Relaxed structures: AlAs/AlAs0.6875Sb0.3125 on AlAs0.6875Sb0.3125(001)

Each layer is strained to the substrate's lattice, and an alloy is one quasirandom cell.

A superlattice of the two layers (Al48As42Sb6), relaxed in r2SCAN:
96
Lattice="8.2321 0 0 0 8.2321 0 0 0 33.9761" pbc="T T T"
Al 4.115 8.22 0.636
Al 0.019 4.116 0.703
Al 4.095 4.125 0.682
Al 0 8.228 0.655
As 2.062 8.226 2.039
As 6.169 8.227 2.034
As 2.063 4.119 2.09
As 6.168 4.119 2.052
Al 2.062 2.046 3.441
Al 6.169 2.054 3.428
Al 2.059 6.183 3.45
Al 6.172 6.176 3.436
As 4.119 2.053 4.825
As 8.229 2.053 4.817
As 4.119 6.178 4.829
As 8.229 6.178 4.825
Al 4.118 0 6.214
Al 8.23 0.001 6.21
Al -0.001 4.114 6.204
Al 4.116 4.115 6.208
As 2.057 0 7.595
As 6.175 0 7.594
As 2.057 4.115 7.594
As 6.175 4.115 7.594
Al 2.057 2.057 8.982
Al 6.174 2.055 8.978
Al 2.057 6.175 8.981
Al 6.175 6.177 8.977
As 4.119 2.053 10.365
As 8.229 2.053 10.365
As 4.119 6.179 10.364
As 8.229 6.179 10.365
Al 4.125 4.116 11.74
Al 8.223 4.115 11.74
Al -0.001 0 11.76
Al 4.117 0 11.761
As 2.058 0.001 13.149
As 2.057 4.115 13.097
As 6.174 4.115 13.14
As 6.174 0.001 13.154
Al 2.058 2.086 14.505
Al 6.174 2.064 14.538
Al 2.057 6.146 14.503
Al 6.175 6.169 14.535
As 0.017 2.086 15.912
As 4.099 2.086 15.907
As 0.017 6.147 15.906
As 4.099 6.147 15.902
Al 0.09 8.23 17.244
Al 4.024 8.23 17.237
Al 0.007 4.12 17.349
Al 4.11 4.119 17.343
As 2.062 4.122 18.749
As 2.061 8.228 18.708
Sb 6.169 8.228 18.742
As 6.17 4.122 18.752
Al 2.059 2.042 20.113
Al 2.068 6.192 20.133
Al 6.171 2.153 20.23
Al 6.164 6.08 20.25
As 0.037 2.054 21.55
As 4.078 2.055 21.559
As 0.037 6.181 21.561
As 4.078 6.179 21.607
Al 0.106 4.114 22.909
Al 4.002 4.092 22.949
Al 0.011 0.006 22.97
Al 4.107 0.028 23.006
As 2.04 0.024 24.402
As 6.195 0.036 24.392
As 2.034 4.089 24.405
Sb 6.189 4.097 24.42
Al 2.051 6.162 25.743
Al 1.97 2.067 25.845
Al 6.177 6.297 25.859
Al 6.284 1.954 25.959
As 0.05 2.059 27.415
Sb 4.087 2.055 27.414
Sb 0.04 6.175 27.417
Sb 4.074 6.17 27.415
Al 0.131 0.101 28.906
Al 3.971 0 29.011
Al 0.007 4.018 28.954
Al 4.118 4.106 29.052
Sb 6.195 0.013 30.405
As 2.036 4.094 30.412
As 6.202 4.09 30.41
As 2.021 0.019 30.481
Al 2.031 6.151 31.822
Al 2.053 2.078 31.86
Al 6.176 2.149 31.923
Al 6.2 6.071 31.883
As 4.1 6.148 33.22
As 0.015 2.08 33.279
As 4.098 2.08 33.268
As 0.016 6.147 33.27
